Relaxed structures from a DFT study of S on C's site at the Si core of the basal 30° Shockley partial in SiC (P63mc)

They can include metastable forms and reference structures, such as a clean host or a free molecule. Learned potentials proposed many of the starting structures, and made any amorphous part.

The defect in the perfect supercell (C447SSi448), relaxed in r2SCAN:
896
Lattice="18.6574 -20.1532 -1.5388 18.6574 20.1532 1.5388 0 0 12.3107" pbc="T T T"
Si 17.765 -17.618 0
C 17.764 -15.729 0.004
Si 15.987 -15.108 -0.001
Si 21.324 -15.109 -0.002
C 15.99 -13.22 0
C 21.325 -13.223 0.001
Si 14.214 -12.593 -0.001
Si 19.544 -12.595 -0.003
Si 24.879 -12.593 0.001
C 14.214 -10.698 0
C 19.546 -10.7 -0.001
C 24.878 -10.7 0
Si 10.662 -10.078 0
Si 15.992 -10.076 -0.001
Si 21.323 -10.076 0
Si 26.654 -10.077 0
C 10.662 -8.189 0
C 15.992 -8.187 0
C 21.323 -8.188 0
C 26.654 -8.189 0
Si 7.111 -7.562 0
Si 12.44 -7.558 0
Si 17.77 -7.557 0
Si 23.1 -7.557 0
Si 28.43 -7.558 0
C 7.112 -5.666 0.001
C 12.44 -5.663 0.001
C 17.77 -5.662 0
C 23.1 -5.663 0
C 28.43 -5.664 0
Si 5.338 -5.047 -0.001
Si 10.665 -5.04 0.001
Si 15.994 -5.039 0
Si 21.323 -5.039 0
Si 26.653 -5.039 0
Si 31.982 -5.038 -0.001
C 5.338 -3.155 0.003
C 10.665 -3.151 0.001
C 15.994 -3.151 0.001
C 21.323 -3.151 0
C 26.652 -3.151 0
C 31.984 -3.15 -0.002
Si 3.566 -2.532 -0.007
Si 8.891 -2.521 0.001
Si 14.218 -2.52 0.001
Si 19.547 -2.52 0
Si 24.876 -2.52 0
Si 30.207 -2.517 -0.002
C 35.472 -0.659 0.014
C 3.592 -0.627 -0.008
C 8.892 -0.625 0.001
C 14.218 -0.625 0.001
C 19.546 -0.626 0
C 24.874 -0.625 0
C 30.205 -0.624 -0.001
Si 10.669 -0.001 0.001
Si 15.995 -0.002 0.001
Si 21.323 -0.002 0
Si 26.651 -0.001 -0.001
Si 20.439 -17.625 1.549
C 15.1 -15.735 1.539
C 20.434 -15.737 1.539
Si 18.653 -15.108 1.537
C 13.325 -13.225 1.538
C 18.658 -13.222 1.539
C 23.991 -13.223 1.541
Si 16.879 -12.592 1.538
Si 22.212 -12.593 1.54
C 11.549 -10.7 1.539
C 16.881 -10.697 1.539
C 22.212 -10.699 1.539
Si 13.327 -10.076 1.539
Si 18.658 -10.076 1.538
Si 23.989 -10.076 1.539
C 7.997 -8.19 1.54
C 13.327 -8.187 1.539
C 18.658 -8.187 1.539
C 23.988 -8.188 1.539
C 29.318 -8.19 1.539
Si 9.775 -7.559 1.54
Si 15.104 -7.557 1.539
Si 20.435 -7.557 1.539
Si 25.765 -7.557 1.539
C 9.776 -5.664 1.54
C 15.105 -5.662 1.539
C 20.435 -5.662 1.539
C 25.765 -5.663 1.538
C 31.095 -5.664 1.538
Si 8.001 -5.042 1.54
Si 13.329 -5.04 1.539
Si 18.658 -5.039 1.539
Si 23.988 -5.039 1.539
Si 29.318 -5.039 1.538
C 8.002 -3.153 1.541
C 13.329 -3.151 1.54
C 18.658 -3.151 1.539
C 23.987 -3.151 1.538
C 29.317 -3.151 1.538
Si 6.229 -2.522 1.541
Si 11.554 -2.52 1.54
Si 16.882 -2.52 1.539
Si 22.211 -2.52 1.539
Si 27.54 -2.519 1.538
Si 32.867 -2.518 1.538
S 0.857 -0.595 1.482
C 6.235 -0.625 1.544
C 11.555 -0.625 1.541
C 16.882 -0.625 1.54
C 22.21 -0.626 1.539
C 27.538 -0.625 1.538
C 32.865 -0.624 1.541
Si 8.012 0.001 1.542
Si 13.331 -0.002 1.54
Si 18.659 -0.002 1.539
Si 23.987 -0.002 1.538
Si 29.316 0 1.536
Si 34.636 0.004 1.533
Si 2.907 0.083 1.547
C 2.696 1.914 1.546
C 8.005 1.889 1.541
C 13.33 1.887 1.54
C 18.658 1.886 1.539
C 23.986 1.887 1.538
C 29.312 1.888 1.539
C 34.647 1.892 1.535
Si 4.477 2.544 1.543
Si 9.781 2.52 1.541
Si 15.107 2.517 1.54
Si 20.435 2.517 1.539
Si 25.763 2.518 1.538
Si 31.09 2.518 1.537
C 4.452 4.426 1.541
C 9.777 4.414 1.54
C 15.105 4.412 1.54
C 20.434 4.411 1.539
C 25.764 4.413 1.538
C 31.092 4.415 1.538
Si 8.001 5.04 1.54
Si 13.329 5.036 1.54
Si 18.658 5.034 1.539
Si 23.988 5.035 1.539
Si 29.317 5.037 1.538
C 7.998 6.928 1.54
C 13.327 6.924 1.54
C 18.658 6.923 1.539
C 23.988 6.924 1.539
C 29.317 6.927 1.538
Si 11.551 7.556 1.54
Si 16.881 7.553 1.539
Si 22.212 7.553 1.539
Si 27.541 7.556 1.539
C 16.88 9.447 1.539
C 22.212 9.448 1.539
C 11.55 9.45 1.539
C 27.542 9.451 1.539
Si 13.326 10.073 1.539
Si 18.657 10.067 1.539
Si 23.99 10.069 1.539
C 13.326 11.961 1.539
C 18.657 11.956 1.538
C 23.991 11.958 1.539
Si 15.101 12.59 1.539
Si 20.435 12.58 1.538
C 15.102 14.485 1.539
C 20.436 14.476 1.539
Si 18.648 15.075 1.526
C 18.648 16.966 1.527
Si 16.865 17.626 1.54
C 18.648 -18.238 1.561
Si 17.751 -17.609 3.101
C 17.764 -15.725 3.081
Si 15.984 -15.108 3.078
Si 21.322 -15.112 3.081
C 15.99 -13.221 3.077
C 21.324 -13.225 3.078
Si 14.213 -12.593 3.077
Si 19.546 -12.591 3.078
Si 24.879 -12.593 3.08
C 14.215 -10.698 3.077
C 19.547 -10.697 3.077
C 24.878 -10.7 3.078
Si 10.662 -10.078 3.078
Si 15.992 -10.075 3.077
Si 21.323 -10.075 3.078
Si 26.654 -10.077 3.078
C 10.662 -8.189 3.078
C 15.992 -8.187 3.078
C 21.323 -8.187 3.078
C 26.653 -8.189 3.078
Si 7.111 -7.562 3.079
Si 12.44 -7.558 3.078
Si 17.77 -7.557 3.078
Si 23.1 -7.557 3.078
Si 28.43 -7.558 3.078
C 7.112 -5.665 3.08
C 12.44 -5.663 3.078
C 17.77 -5.662 3.078
C 23.1 -5.663 3.078
C 28.429 -5.664 3.077
Si 5.338 -5.046 3.081
Si 10.665 -5.04 3.079
Si 15.994 -5.039 3.078
Si 21.323 -5.039 3.078
Si 26.653 -5.039 3.077
Si 31.98 -5.041 3.078
C 5.337 -3.154 3.08
C 10.665 -3.151 3.079
C 15.994 -3.151 3.078
C 21.323 -3.151 3.077
C 26.652 -3.151 3.077
C 31.981 -3.153 3.078
Si 3.566 -2.53 3.088
Si 8.891 -2.52 3.08
Si 14.218 -2.52 3.079
Si 19.547 -2.52 3.078
Si 24.875 -2.52 3.077
Si 30.203 -2.519 3.077
C 3.592 -0.627 3.103
C 8.893 -0.625 3.082
C 14.218 -0.625 3.079
C 19.546 -0.626 3.078
C 24.874 -0.625 3.077
C 30.2 -0.625 3.077
C 35.509 -0.627 3.097
Si 5.375 0.004 3.097
Si 10.67 -0.001 3.08
Si 15.995 -0.002 3.078
Si 21.323 -0.002 3.078
Si 26.65 -0.001 3.076
Si 31.974 0.002 3.074
C 5.347 1.892 3.085
C 10.668 1.888 3.08
C 15.994 1.886 3.078
C 21.322 1.886 3.077
C 26.649 1.887 3.077
C 31.979 1.89 3.077
Si 7.123 2.524 3.083
Si 12.444 2.518 3.079
Si 17.771 2.517 3.078
Si 23.099 2.517 3.077
Si 28.426 2.519 3.076
Si 33.754 2.524 3.075
C 7.114 4.417 3.08
C 12.441 4.413 3.079
C 17.77 4.411 3.078
C 23.099 4.412 3.077
C 28.427 4.414 3.076
Si 5.337 5.045 3.082
Si 10.665 5.038 3.079
Si 15.993 5.035 3.078
Si 21.323 5.034 3.078
Si 26.652 5.036 3.077
Si 31.98 5.039 3.076
C 10.663 6.926 3.079
C 15.992 6.923 3.078
C 21.323 6.923 3.078
C 26.652 6.925 3.078
Si 8.886 7.558 3.079
Si 14.215 7.554 3.078
Si 19.546 7.552 3.078
Si 24.877 7.554 3.078
Si 30.206 7.557 3.077
C 14.214 9.448 3.078
C 19.546 9.447 3.079
C 24.877 9.449 3.079
C 8.885 9.452 3.078
Si 10.662 10.075 3.078
Si 15.991 10.069 3.078
Si 21.324 10.068 3.079
Si 26.654 10.073 3.078
C 15.99 11.957 3.079
C 21.325 11.957 3.079
Si 12.437 12.594 3.078
Si 17.766 12.58 3.079
Si 23.106 12.582 3.079
C 17.766 14.475 3.079
C 23.111 14.477 3.079
Si 15.985 15.103 3.08
Si 21.339 15.073 3.078
C 15.988 16.99 3.083
C 21.343 16.972 3.08
Si 19.545 17.394 3.08
Si 37.196 0.085 3.289
C 18.652 -18.259 4.615
Si 20.43 -17.629 4.628
C 15.097 -15.733 4.614
C 20.433 -15.735 4.618
Si 18.654 -15.104 4.62
C 13.324 -13.224 4.616
C 18.658 -13.218 4.616
C 23.99 -13.226 4.617
Si 16.879 -12.59 4.616
Si 22.212 -12.593 4.617
C 11.549 -10.7 4.617
C 16.881 -10.696 4.616
C 22.212 -10.699 4.616
Si 13.326 -10.076 4.617
Si 18.658 -10.075 4.616
Si 23.988 -10.076 4.617
C 7.997 -8.19 4.618
C 13.327 -8.187 4.617
C 18.658 -8.186 4.616
C 23.988 -8.188 4.617
C 29.318 -8.19 4.617
Si 9.775 -7.559 4.617
Si 15.105 -7.557 4.617
Si 20.435 -7.556 4.617
Si 25.765 -7.557 4.617
C 9.775 -5.664 4.618
C 15.105 -5.662 4.617
C 20.435 -5.662 4.617
C 25.765 -5.663 4.616
C 31.093 -5.666 4.616
Si 8 -5.042 4.619
Si 13.329 -5.04 4.617
Si 18.658 -5.039 4.617
Si 23.988 -5.039 4.616
Si 29.316 -5.04 4.616
C 8.001 -3.152 4.619
C 13.33 -3.151 4.618
C 18.658 -3.151 4.617
C 23.987 -3.151 4.616
C 29.315 -3.152 4.616
Si 6.227 -2.522 4.623
Si 11.554 -2.52 4.618
Si 16.882 -2.52 4.617
Si 22.211 -2.52 4.616
Si 27.539 -2.519 4.616
Si 32.864 -2.521 4.618
C 6.238 -0.627 4.63
C 11.555 -0.625 4.619
C 16.882 -0.625 4.617
C 22.21 -0.626 4.616
C 27.536 -0.625 4.615
C 32.855 -0.626 4.619
Si 2.673 0.009 4.635
Si 8.012 0 4.624
Si 13.332 -0.002 4.618
Si 18.659 -0.002 4.617
Si 23.986 -0.002 4.616
Si 29.312 0 4.615
Si 34.618 0.006 4.639
C 2.67 1.891 4.622
C 8.007 1.888 4.621
C 13.331 1.887 4.618
C 18.658 1.886 4.617
C 23.985 1.887 4.616
C 29.313 1.888 4.615
C 34.638 1.894 4.619
Si 4.45 2.523 4.623
Si 9.782 2.52 4.62
Si 15.107 2.517 4.617
Si 20.435 2.517 4.617
Si 25.762 2.518 4.615
Si 31.09 2.521 4.615
C 4.444 4.416 4.618
C 9.777 4.414 4.618
C 15.105 4.412 4.617
C 20.435 4.411 4.617
C 25.763 4.413 4.616
C 31.091 4.416 4.615
Si 8.001 5.04 4.619
Si 13.329 5.036 4.618
Si 18.658 5.034 4.617
Si 23.988 5.035 4.616
Si 29.316 5.038 4.615
C 7.998 6.927 4.618
C 13.328 6.924 4.617
C 18.658 6.923 4.617
C 23.988 6.924 4.617
C 29.317 6.927 4.616
Si 11.551 7.556 4.617
Si 16.881 7.552 4.617
Si 22.212 7.553 4.617
Si 27.541 7.556 4.616
C 16.88 9.447 4.617
C 22.212 9.448 4.618
C 11.55 9.45 4.617
C 27.541 9.452 4.617
Si 13.326 10.073 4.617
Si 18.657 10.067 4.618
Si 23.99 10.07 4.618
C 13.325 11.961 4.617
C 18.657 11.957 4.619
C 23.99 11.96 4.619
Si 15.101 12.588 4.618
Si 20.435 12.581 4.62
C 15.1 14.482 4.619
C 20.435 14.479 4.62
Si 18.647 15.073 4.631
C 18.647 16.971 4.635
Si 16.865 17.622 4.621
C 0.891 -0.627 4.654
Si 17.767 -17.615 6.15
C 17.76 -15.723 6.149
Si 15.985 -15.105 6.152
Si 21.323 -15.111 6.159
C 15.989 -13.217 6.153
C 21.324 -13.223 6.155
Si 14.213 -12.592 6.155
Si 19.546 -12.592 6.157
Si 24.878 -12.595 6.156
C 14.214 -10.697 6.155
C 19.547 -10.697 6.155
C 24.877 -10.7 6.156
Si 10.662 -10.078 6.156
Si 15.992 -10.076 6.155
Si 21.323 -10.075 6.155
Si 26.654 -10.077 6.156
C 10.662 -8.188 6.156
C 15.992 -8.187 6.155
C 21.323 -8.187 6.155
C 26.653 -8.189 6.155
Si 7.109 -7.56 6.157
Si 12.44 -7.558 6.156
Si 17.77 -7.557 6.156
Si 23.1 -7.557 6.155
Si 28.429 -7.558 6.156
C 7.109 -5.664 6.157
C 12.44 -5.663 6.156
C 17.77 -5.662 6.155
C 23.1 -5.662 6.155
C 28.429 -5.664 6.155
Si 5.333 -5.041 6.159
Si 10.665 -5.04 6.157
Si 15.994 -5.039 6.156
Si 21.323 -5.039 6.155
Si 26.652 -5.039 6.155
Si 31.979 -5.042 6.156
C 5.332 -3.151 6.158
C 10.665 -3.151 6.157
C 15.994 -3.151 6.156
C 21.323 -3.151 6.155
C 26.651 -3.151 6.155
C 31.979 -3.154 6.155
Si 3.555 -2.517 6.164
Si 8.891 -2.52 6.158
Si 14.218 -2.52 6.156
Si 19.547 -2.52 6.156
Si 24.875 -2.52 6.155
Si 30.202 -2.519 6.155
C 3.557 -0.624 6.163
C 8.895 -0.626 6.16
C 14.219 -0.625 6.157
C 19.546 -0.626 6.156
C 24.873 -0.625 6.154
C 30.195 -0.625 6.153
C 35.53 -0.624 6.155
Si 5.336 0.001 6.164
Si 10.67 -0.001 6.158
Si 15.995 -0.002 6.156
Si 21.323 -0.002 6.155
Si 26.649 -0.001 6.154
Si 31.968 0.002 6.159
Si 37.305 0.006 6.2
C 5.338 1.888 6.158
C 10.668 1.887 6.158
C 15.994 1.886 6.156
C 21.322 1.886 6.155
C 26.648 1.887 6.154
C 31.974 1.89 6.153
Si 7.114 2.52 6.158
Si 12.444 2.518 6.157
Si 17.771 2.517 6.156
Si 23.099 2.517 6.155
Si 28.425 2.519 6.153
Si 33.749 2.526 6.159
C 7.111 4.414 6.157
C 12.441 4.413 6.157
C 17.77 4.411 6.156
C 23.099 4.412 6.155
C 28.426 4.414 6.154
Si 5.333 5.04 6.158
Si 10.665 5.037 6.157
Si 15.994 5.035 6.156
Si 21.323 5.034 6.155
Si 26.651 5.036 6.155
Si 31.978 5.04 6.154
C 10.663 6.925 6.156
C 15.993 6.923 6.156
C 21.323 6.923 6.156
C 26.652 6.926 6.155
Si 8.886 7.558 6.157
Si 14.215 7.554 6.156
Si 19.546 7.552 6.156
Si 24.877 7.555 6.156
Si 30.206 7.558 6.155
C 14.214 9.448 6.156
C 19.547 9.447 6.157
C 24.877 9.45 6.157
C 8.885 9.452 6.156
Si 10.661 10.075 6.156
Si 15.991 10.069 6.156
Si 21.324 10.069 6.157
Si 26.654 10.074 6.156
C 15.99 11.956 6.157
C 21.324 11.959 6.158
Si 12.436 12.593 6.156
Si 17.765 12.582 6.161
Si 23.101 12.591 6.157
C 17.762 14.476 6.166
C 23.101 14.488 6.157
Si 15.984 15.106 6.159
Si 21.324 15.108 6.16
C 15.987 16.997 6.159
C 21.323 17.004 6.158
Si 19.544 17.625 6.171
C 18.673 -18.226 7.65
Si 20.43 -17.621 7.684
C 15.096 -15.726 7.685
C 20.438 -15.728 7.696
Si 18.649 -15.116 7.699
C 13.323 -13.222 7.693
C 18.658 -13.222 7.692
C 23.99 -13.225 7.695
Si 16.88 -12.593 7.694
Si 22.212 -12.592 7.694
C 11.549 -10.699 7.694
C 16.881 -10.697 7.694
C 22.212 -10.698 7.694
Si 13.326 -10.076 7.694
Si 18.657 -10.076 7.694
Si 23.988 -10.076 7.694
C 7.997 -8.19 7.695
C 13.327 -8.187 7.694
C 18.658 -8.187 7.694
C 23.988 -8.188 7.694
C 29.318 -8.19 7.694
Si 9.775 -7.559 7.695
Si 15.105 -7.557 7.694
Si 20.435 -7.557 7.694
Si 25.765 -7.557 7.694
C 9.775 -5.663 7.695
C 15.105 -5.662 7.695
C 20.435 -5.662 7.694
C 25.765 -5.663 7.694
C 31.093 -5.665 7.695
Si 7.999 -5.041 7.696
Si 13.329 -5.04 7.695
Si 18.658 -5.039 7.694
Si 23.988 -5.039 7.694
Si 29.317 -5.039 7.694
C 7.999 -3.151 7.696
C 13.33 -3.151 7.695
C 18.659 -3.151 7.694
C 23.987 -3.151 7.694
C 29.316 -3.152 7.694
Si 6.224 -2.52 7.697
Si 11.555 -2.52 7.696
Si 16.882 -2.52 7.695
Si 22.211 -2.52 7.694
Si 27.539 -2.519 7.694
Si 32.867 -2.519 7.694
C 0.878 -0.617 7.711
C 6.227 -0.626 7.697
C 11.556 -0.626 7.696
C 16.882 -0.626 7.695
C 22.21 -0.626 7.694
C 27.535 -0.625 7.693
C 32.857 -0.625 7.688
Si 2.654 0.002 7.706
Si 8.003 0 7.697
Si 13.332 -0.002 7.696
Si 18.659 -0.002 7.695
Si 23.987 -0.002 7.694
Si 29.311 0 7.694
Si 34.632 -0.001 7.69
C 2.674 1.889 7.695
C 8.002 1.888 7.697
C 13.331 1.887 7.696
C 18.658 1.886 7.695
C 23.986 1.887 7.694
C 29.308 1.888 7.691
C 34.642 1.894 7.693
Si 4.446 2.519 7.696
Si 9.778 2.519 7.696
Si 15.107 2.517 7.695
Si 20.435 2.517 7.694
Si 25.763 2.518 7.693
Si 31.084 2.519 7.691
C 4.444 4.415 7.695
C 9.776 4.413 7.695
C 15.105 4.412 7.695
C 20.435 4.411 7.694
C 25.763 4.413 7.694
C 31.089 4.416 7.692
Si 7.999 5.038 7.695
Si 13.329 5.036 7.695
Si 18.658 5.034 7.695
Si 23.988 5.035 7.694
Si 29.315 5.038 7.693
C 7.998 6.927 7.695
C 13.328 6.924 7.695
C 18.658 6.923 7.695
C 23.988 6.924 7.694
C 29.316 6.928 7.694
Si 11.551 7.556 7.695
Si 16.881 7.553 7.695
Si 22.212 7.553 7.695
Si 27.541 7.556 7.694
C 16.881 9.447 7.695
C 22.212 9.448 7.695
C 11.55 9.45 7.695
C 27.541 9.452 7.694
Si 13.326 10.073 7.695
Si 18.658 10.069 7.696
Si 23.989 10.072 7.695
C 13.325 11.96 7.695
C 18.658 11.957 7.697
C 23.989 11.963 7.696
Si 15.1 12.589 7.695
Si 20.434 12.591 7.696
C 15.098 14.481 7.694
C 20.433 14.488 7.696
Si 18.654 15.109 7.701
C 18.653 16.999 7.7
Si 16.873 17.632 7.7
Si 17.75 -17.695 9.207
C 17.76 -15.745 9.222
Si 15.995 -15.117 9.228
Si 21.325 -15.107 9.232
C 15.989 -13.223 9.232
C 21.325 -13.22 9.233
Si 14.214 -12.594 9.232
Si 19.544 -12.595 9.232
Si 24.878 -12.593 9.233
C 14.214 -10.698 9.233
C 19.546 -10.699 9.233
C 24.877 -10.7 9.233
Si 10.662 -10.078 9.233
Si 15.992 -10.077 9.233
Si 21.323 -10.076 9.233
Si 26.654 -10.077 9.233
C 10.662 -8.188 9.233
C 15.992 -8.187 9.233
C 21.323 -8.188 9.233
C 26.653 -8.189 9.233
Si 7.109 -7.56 9.234
Si 12.44 -7.558 9.233
Si 17.77 -7.557 9.233
Si 23.1 -7.557 9.233
Si 28.43 -7.558 9.233
C 7.11 -5.665 9.234
C 12.44 -5.663 9.234
C 17.77 -5.662 9.233
C 23.1 -5.663 9.233
C 28.429 -5.664 9.233
Si 5.334 -5.042 9.234
Si 10.665 -5.04 9.234
Si 15.994 -5.039 9.233
Si 21.323 -5.039 9.233
Si 26.653 -5.039 9.233
Si 31.981 -5.038 9.233
C 5.334 -3.152 9.235
C 10.665 -3.151 9.234
C 15.994 -3.151 9.234
C 21.323 -3.151 9.233
C 26.652 -3.151 9.233
C 31.982 -3.152 9.232
Si 3.557 -2.519 9.235
Si 8.89 -2.52 9.234
Si 14.218 -2.52 9.234
Si 19.547 -2.52 9.233
Si 24.876 -2.52 9.233
Si 30.205 -2.517 9.232
C 3.563 -0.625 9.237
C 8.893 -0.626 9.233
C 14.219 -0.626 9.234
C 19.546 -0.626 9.233
C 24.874 -0.625 9.233
C 30.197 -0.624 9.229
C 35.508 -0.649 9.194
Si 5.336 0.002 9.232
Si 10.669 -0.001 9.234
Si 15.995 -0.002 9.234
Si 21.323 -0.002 9.233
Si 26.65 -0.001 9.233
Si 31.977 0.001 9.232
C 5.336 1.889 9.236
C 10.667 1.887 9.234
C 15.994 1.886 9.234
C 21.322 1.886 9.233
C 26.649 1.887 9.232
C 31.968 1.89 9.223
Si 7.112 2.52 9.235
Si 12.443 2.518 9.234
Si 17.771 2.517 9.233
Si 23.099 2.517 9.233
Si 28.427 2.519 9.232
Si 33.739 2.534 9.229
C 7.111 4.414 9.234
C 12.441 4.412 9.234
C 17.77 4.411 9.233
C 23.099 4.412 9.233
C 28.428 4.414 9.232
Si 5.333 5.039 9.233
Si 10.665 5.037 9.234
Si 15.994 5.035 9.234
Si 21.323 5.034 9.233
Si 26.652 5.036 9.233
Si 31.98 5.042 9.23
C 10.663 6.925 9.234
C 15.992 6.923 9.234
C 21.323 6.923 9.233
C 26.652 6.926 9.233
Si 8.886 7.558 9.233
Si 14.216 7.554 9.234
Si 19.547 7.552 9.233
Si 24.877 7.555 9.233
Si 30.206 7.559 9.233
C 14.215 9.449 9.234
C 19.547 9.447 9.234
C 24.877 9.45 9.233
C 8.885 9.452 9.233
Si 10.661 10.075 9.233
Si 15.991 10.071 9.234
Si 21.323 10.071 9.234
Si 26.654 10.074 9.233
C 15.991 11.959 9.233
C 21.323 11.961 9.234
Si 12.436 12.594 9.233
Si 17.767 12.588 9.234
Si 23.1 12.593 9.234
C 17.766 14.482 9.234
C 23.099 14.489 9.235
Si 15.986 15.106 9.231
Si 21.322 15.114 9.236
C 15.985 16.987 9.229
C 21.32 17.004 9.237
Si 19.54 17.647 9.243
Si 37.26 0.044 9.276
C 0.936 -0.661 10.735
Si 34.685 0.038 10.745
C 18.673 -18.187 10.798
Si 20.437 -17.618 10.772
C 15.1 -15.729 10.774
C 20.441 -15.729 10.772
Si 18.648 -15.124 10.758
C 13.324 -13.223 10.771
C 18.657 -13.228 10.77
C 23.991 -13.223 10.772
Si 16.88 -12.595 10.769
Si 22.212 -12.592 10.772
C 11.549 -10.7 10.772
C 16.881 -10.699 10.772
C 22.212 -10.698 10.772
Si 13.327 -10.077 10.771
Si 18.657 -10.076 10.771
Si 23.989 -10.076 10.772
C 7.997 -8.19 10.772
C 13.327 -8.188 10.772
C 18.658 -8.187 10.772
C 23.988 -8.188 10.772
C 29.318 -8.19 10.772
Si 9.775 -7.559 10.772
Si 15.105 -7.557 10.772
Si 20.434 -7.557 10.772
Si 25.765 -7.557 10.772
C 9.776 -5.664 10.773
C 15.105 -5.663 10.772
C 20.435 -5.662 10.772
C 25.765 -5.663 10.772
C 31.095 -5.664 10.772
Si 8.001 -5.042 10.772
Si 13.329 -5.04 10.773
Si 18.658 -5.039 10.772
Si 23.988 -5.039 10.772
Si 29.318 -5.039 10.772
C 8.001 -3.152 10.774
C 13.329 -3.151 10.773
C 18.658 -3.151 10.772
C 23.988 -3.151 10.772
C 29.317 -3.151 10.771
Si 6.227 -2.522 10.771
Si 11.554 -2.52 10.773
Si 16.882 -2.52 10.772
Si 22.211 -2.52 10.772
Si 27.541 -2.519 10.771
Si 32.871 -2.504 10.768
C 6.235 -0.626 10.767
C 11.555 -0.625 10.773
C 16.882 -0.626 10.773
C 22.21 -0.626 10.772
C 27.538 -0.625 10.771
C 32.868 -0.616 10.759
Si 2.668 0.004 10.767
Si 8.01 0 10.77
Si 13.331 -0.002 10.773
Si 18.659 -0.002 10.772
Si 23.987 -0.002 10.772
Si 29.316 -0.001 10.77
C 2.666 1.891 10.774
C 8.004 1.888 10.772
C 13.33 1.887 10.773
C 18.658 1.886 10.772
C 23.986 1.887 10.772
C 29.314 1.888 10.771
C 34.597 1.923 10.761
Si 4.445 2.523 10.772
Si 9.78 2.519 10.772
Si 15.107 2.517 10.773
Si 20.435 2.517 10.772
Si 25.763 2.518 10.771
Si 31.094 2.519 10.769
C 4.447 4.417 10.774
C 9.777 4.414 10.773
C 15.105 4.412 10.773
C 20.434 4.411 10.772
C 25.764 4.413 10.771
C 31.093 4.416 10.77
Si 8 5.039 10.772
Si 13.329 5.036 10.773
Si 18.658 5.034 10.772
Si 23.988 5.035 10.772
Si 29.318 5.037 10.771
C 7.998 6.927 10.772
C 13.327 6.924 10.773
C 18.658 6.923 10.772
C 23.988 6.924 10.772
C 29.317 6.927 10.771
Si 11.551 7.556 10.773
Si 16.881 7.553 10.772
Si 22.212 7.553 10.772
Si 27.542 7.556 10.772
C 16.881 9.447 10.772
C 22.212 9.448 10.772
C 11.55 9.45 10.772
C 27.542 9.451 10.772
Si 13.326 10.073 10.772
Si 18.658 10.069 10.772
Si 23.989 10.072 10.772
C 13.325 11.961 10.772
C 18.658 11.956 10.771
C 23.989 11.961 10.772
Si 15.101 12.59 10.772
Si 20.434 12.589 10.772
C 15.1 14.483 10.771
C 20.434 14.485 10.773
Si 18.654 15.109 10.77
C 18.653 16.993 10.775
Si 16.87 17.631 10.764
Si 36.997 0.236 11.766
Si 5.372 0.005 12.303
Si 31.987 0.001 12.299
C 5.344 1.892 12.311
C 10.667 1.887 12.312
C 15.994 1.886 12.311
C 21.322 1.886 12.311
C 26.65 1.887 12.31
C 31.974 1.889 12.313
Si 7.12 2.524 12.31
Si 12.443 2.518 12.312
Si 17.771 2.517 12.311
Si 23.099 2.517 12.31
Si 28.428 2.518 12.309
Si 33.746 2.531 12.3
C 7.114 4.417 12.312
C 12.441 4.412 12.312
C 17.77 4.411 12.311
C 23.099 4.412 12.31
C 28.428 4.414 12.31
Si 5.337 5.044 12.309
Si 10.665 5.038 12.312
Si 15.993 5.035 12.311
Si 21.323 5.034 12.311
Si 26.653 5.036 12.31
Si 31.983 5.04 12.31
C 10.663 6.926 12.311
C 15.992 6.923 12.311
C 21.323 6.923 12.311
C 26.653 6.925 12.31
Si 8.886 7.558 12.311
Si 14.215 7.554 12.311
Si 19.546 7.552 12.311
Si 24.877 7.554 12.31
Si 30.206 7.558 12.31
C 14.214 9.448 12.311
C 19.546 9.447 12.311
C 24.877 9.449 12.31
C 8.885 9.452 12.311
Si 10.661 10.075 12.311
Si 15.991 10.07 12.311
Si 21.324 10.069 12.31
Si 26.654 10.073 12.311
C 15.989 11.957 12.311
C 21.325 11.958 12.31
Si 12.437 12.595 12.311
Si 17.765 12.582 12.307
Si 23.103 12.588 12.311
C 17.762 14.473 12.303
C 23.104 14.483 12.312
Si 15.986 15.11 12.308
Si 21.328 15.102 12.31
C 15.99 16.994 12.309
C 21.33 16.989 12.313
Si 19.553 17.626 12.304
